Relaxed point defects in GeTe3 (Pmm2)

Each is one defect in a periodic cell, named by the atoms that it adds and removes. Nearby atoms may have rearranged, and its site needn't be the most stable one. Unless it was free, the lattice is the bulk crystal's, which may come from another functional.

One Te vacancy (Ge12Te35), relaxed in r2SCAN+rVV10:
47
Lattice="0 6.2032 -9.1962 0 0 18.3923 12.6421 0 0" pbc="T T T"
Te 2.107 6.152 -6.557
Te 6.319 6.178 -6.524
Te 10.537 6.178 -6.524
Te 4.278 3.102 -4.462
Te 12.578 3.102 -4.462
Te 8.428 3.102 -4.222
Te 2.107 3.102 -2.22
Te 6.293 3.102 -2.067
Te 10.563 3.102 -2.067
Te 2.107 6.177 -1.918
Te 6.299 6.175 -1.941
Te 10.557 6.175 -1.941
Ge 0.02 0.092 -0.043
Ge 4.194 0.092 -0.043
Ge 0.02 6.111 -0.043
Ge 4.194 6.111 -0.043
Te 8.428 3.102 0.204
Te 0.126 3.102 0.256
Te 4.088 3.102 0.256
Te 6.232 3.102 2.457
Te 10.624 3.102 2.457
Ge 0.031 0.058 4.499
Ge 4.183 0.058 4.499
Ge 0.031 6.145 4.499
Ge 4.183 6.145 4.499
Ge 8.428 0.037 4.553
Te 0.103 3.102 4.641
Te 4.111 3.102 4.641
Te 8.428 3.102 4.646
Ge 8.428 6.167 4.553
Te 6.259 3.102 7.005
Te 10.597 3.102 7.005
Te 2.107 3.102 7.131
Ge 8.428 0.008 9.093
Te 8.428 3.102 9.092
Ge 8.428 6.195 9.093
Te 4.247 3.102 9.321
Te 12.609 3.102 9.321
Te 2.107 3.102 11.655
Te 6.346 3.102 11.693
Te 10.51 3.102 11.693
Te 2.107 0.052 11.835
Te 6.319 0.025 11.869
Te 10.537 0.025 11.869
Te 2.107 0.027 16.475
Te 6.299 0.028 16.452
Te 10.557 0.028 16.452

One Ge vacancy (Ge11Te36), relaxed in r2SCAN+rVV10:
47
Lattice="0 6.2032 -9.1962 0 0 18.3923 12.6421 0 0" pbc="T T T"
Te 0 3.099 -4.328
Te 4.204 3.097 -4.313
Te 8.438 3.097 -4.313
Te 2.088 3.059 -1.958
Te 6.321 3.098 -2.034
Te 10.554 3.059 -1.958
Te 0 3.101 0.255
Te 4.211 3.094 0.288
Te 8.431 3.094 0.288
Te 2.083 3.099 2.595
Te 6.321 3.142 2.606
Te 10.559 3.099 2.595
Te 2.087 0 2.784
Te 6.321 0 2.82
Te 10.556 0 2.784
Ge 0 0 4.681
Ge 4.187 0 4.66
Ge 8.455 0 4.66
Te 0 3.104 4.868
Te 4.204 3.106 4.883
Te 8.438 3.106 4.883
Te 2.088 3.145 7.238
Te 6.321 3.105 7.162
Te 10.554 3.145 7.238
Te 2.119 0 7.419
Te 6.321 0 7.387
Te 10.523 0 7.419
Ge 0 0 9.311
Ge 4.236 0 9.289
Ge 8.406 0 9.289
Te 0 3.102 9.451
Te 4.211 3.109 9.484
Te 8.431 3.109 9.484
Te 2.083 3.104 11.791
Te 6.321 3.062 11.802
Te 10.559 3.104 11.791
Te 2.086 0 12.014
Te 6.321 0 11.977
Te 10.556 0 12.014
Ge 0 0 13.883
Ge 4.139 0 13.968
Ge 8.503 0 13.968
Te 2.193 0 16.479
Te 6.321 0 16.52
Te 10.449 0 16.479
Ge 4.192 0 18.356
Ge 8.45 0 18.356
